Relaxed point defects in YZrGe2 (Amm2)

Each is one defect in a periodic cell, named by the atoms that it adds and removes. Nearby atoms may have rearranged, and its site needn't be the most stable one. Unless it was free, the lattice is the bulk crystal's, which may come from another functional.

One Y vacancy (Ge24Y11Zr12), relaxed in r2SCAN+rVV10:
47
Lattice="0 0 10.405 -7.84 -6.0097 5.2025 15.68 0 -20.8101" pbc="T T T"
Ge 9.707 -4.121 -14.694
Ge 13.703 0 -14.692
Y 11.735 -2.017 -14.097
Zr 9.798 -4.023 -11.784
Zr 9.803 0 -11.779
Zr 13.72 0 -11.772
Ge 7.84 -2.014 -11.31
Ge 11.773 -2.024 -11.272
Ge 5.877 -2.008 -9.474
Ge 9.803 -2.008 -9.474
Y 7.84 -4.032 -8.934
Y 7.84 0 -8.916
Y 11.768 0 -8.906
Zr 5.886 -2.001 -6.582
Zr 9.794 -2.001 -6.582
Ge 3.933 -3.986 -6.07
Ge 7.84 -4.021 -6.094
Ge 7.84 0 -6.096
Ge 11.753 0 -6.089
Ge 5.973 -4.121 -4.289
Ge 1.963 -4.001 -4.271
Ge 5.888 0 -4.257
Ge 9.792 0 -4.257
Y 3.945 -2.017 -3.692
Y 7.84 -2.003 -3.712
Zr 1.954 -4.009 -1.38
Zr 5.882 -4.023 -1.379
Zr 1.96 0 -1.367
Zr 5.877 0 -1.374
Ge 0 -1.988 -0.891
Ge 3.907 -2.024 -0.867
Ge -1.867 -1.889 0.914
Ge 1.867 -1.889 0.914
Y 0 -4.006 1.491
Y 3.895 -3.993 1.511
Y 3.912 0 1.499
Zr -1.958 -1.987 3.824
Zr 1.958 -1.987 3.824
Ge 0 0 3.903
Ge -3.933 -3.986 4.335
Ge 0 -3.996 4.298
Ge 3.927 0 4.316
Ge -1.963 -4.001 6.134
Ge 1.977 0 6.118
Y 0 -1.978 6.674
Zr -1.954 -4.009 9.025
Y -3.895 -3.993 11.916

One Zr vacancy (Ge24Y12Zr11), relaxed in r2SCAN+rVV10:
47
Lattice="0 0 10.405 -7.84 -6.0097 5.2025 15.68 0 -20.8101" pbc="T T T"
Ge 9.8 -3.965 -14.702
Ge 13.756 0 -14.64
Y 11.767 -1.982 -14.108
Zr 9.8 -3.984 -11.832
Zr 9.8 0 -11.784
Zr 13.713 0 -11.774
Ge 7.848 -2.007 -11.294
Ge 11.752 -2.007 -11.294
Ge 5.88 -2.024 -9.493
Ge 9.8 -1.994 -9.456
Y 7.87 -4.015 -8.893
Y 7.83 0 -8.913
Y 11.771 0 -8.913
Zr 5.845 -1.988 -6.588
Zr 9.8 -1.941 -6.581
Ge 3.912 -4.002 -6.091
Ge 7.864 -4.006 -6.069
Ge 7.806 0 -6.102
Ge 11.794 0 -6.102
Ge 1.96 -4.015 -4.254
Ge 5.88 -3.985 -4.291
Ge 9.8 0 -4.265
Ge 5.844 0 -4.235
Y 3.89 -1.995 -3.691
Y 7.833 -1.982 -3.703
Zr 1.96 -4.069 -1.378
Zr 5.915 -4.022 -1.385
Zr 5.887 0 -1.369
Ge 0.024 -2.004 -0.866
Ge 3.896 -2.004 -0.866
Ge -1.96 -2.024 0.912
Ge 1.96 -2.045 0.906
Y 0.023 0 1.423
Y 3.897 0 1.423
Y -0.007 -4.028 1.499
Y 3.927 -4.028 1.499
Zr -1.925 -1.988 3.817
Zr 1.96 -2.026 3.775
Ge 0.024 0 4.248
Ge 3.896 0 4.248
Ge -3.944 -4.006 4.336
Ge 0.008 -4.002 4.314
Ge 1.96 0 5.977
Ge -1.96 -3.985 6.114
Y 0.03 -1.995 6.714
Zr -1.995 -4.022 9.02
Y -3.95 -4.015 11.917

One Ge vacancy (Ge23Y12Zr12, net moment 1.2 μB), relaxed in r2SCAN+rVV10:
47
Lattice="0 0 10.405 -7.84 -6.0097 5.2025 15.68 0 -20.8101" pbc="T T T"
Y 15.645 0 -19.307
Ge 9.8 -4.009 -14.652
Ge 13.717 0 -14.711
Y 11.768 -2.002 -14.115
Zr 9.8 -4.037 -11.822
Zr 9.8 0 -11.802
Zr 13.723 0 -11.796
Ge 7.843 -2.011 -11.3
Ge 11.757 -2.011 -11.3
Ge 9.8 -2.061 -9.472
Ge 5.92 -2.028 -9.474
Y 7.886 -4.091 -8.918
Y 7.862 0 -8.924
Y 11.738 0 -8.924
Zr 5.898 -2.002 -6.604
Zr 9.8 -2.017 -6.589
Ge 3.917 -3.999 -6.097
Ge 7.83 -4.011 -6.098
Ge 7.856 0 -6.122
Ge 11.744 0 -6.122
Ge 5.84 -3.982 -4.271
Ge 1.96 -3.949 -4.269
Ge 5.883 0 -4.306
Ge 9.8 0 -4.283
Y 7.832 -2.002 -3.71
Y 3.874 -1.919 -3.715
Zr 1.96 -3.993 -1.386
Zr 5.862 -4.008 -1.401
Zr 5.877 0 -1.391
Zr 1.96 0 -1.26
Ge -0.01 -1.998 -0.895
Ge 3.93 -1.998 -0.895
Ge -2 -2.028 0.931
Ge 1.96 -2.001 0.956
Y -0.008 -4.008 1.492
Y 3.928 -4.008 1.492
Y 3.955 0 1.503
Zr -1.978 -2.002 3.801
Zr 1.96 -1.972 3.786
Ge -3.91 -4.011 4.307
Ge 0.003 -3.999 4.308
Ge 0.034 0 4.342
Ge 3.886 0 4.342
Ge -1.92 -3.982 6.134
Y 0.046 -1.919 6.69
Zr -1.942 -4.008 9.004
Y -3.966 -4.091 11.892
